Relaxed structures from a DFT study of the gas-phase reaction MoO2Br2 + Si(OH)(OSiH3)3 → MoO2(OSi(OSiH3)3)Br + HBr; second reactant: a molecular model of a lone silanol, surface modeled: silica

They can include metastable forms and fragments. Learned potentials proposed many of the starting structures.

The reactants' complex (2 Br, 10 H, 1 Mo, 6 O and 4 Si atoms, singlet), relaxed in ωB97X-D3(BJ):
23
pbc="F F F"
Mo 0.337 -0.52 3.026
Br 1.266 1.679 3.329
Br -1.98 -1.078 3.514
O 0.964 -1.288 1.685
O 1.042 -1.303 4.301
O -0.872 0.684 1.294
H -1.815 0.807 1.45
Si -0.358 0.664 -0.29
O -0.617 -0.778 -0.959
Si -0.702 -2.403 -0.695
H -1.369 -2.665 0.603
H 0.652 -3 -0.719
H -1.519 -2.971 -1.795
O 1.196 1.056 -0.276
Si 2.7 0.383 -0.349
H 3.302 0.363 1.003
H 3.519 1.233 -1.248
H 2.613 -0.99 -0.901
O -1.247 1.768 -1.063
Si -1.681 2.028 -2.633
H -2.863 1.196 -2.966
H -2.017 3.463 -2.779
H -0.553 1.673 -3.531
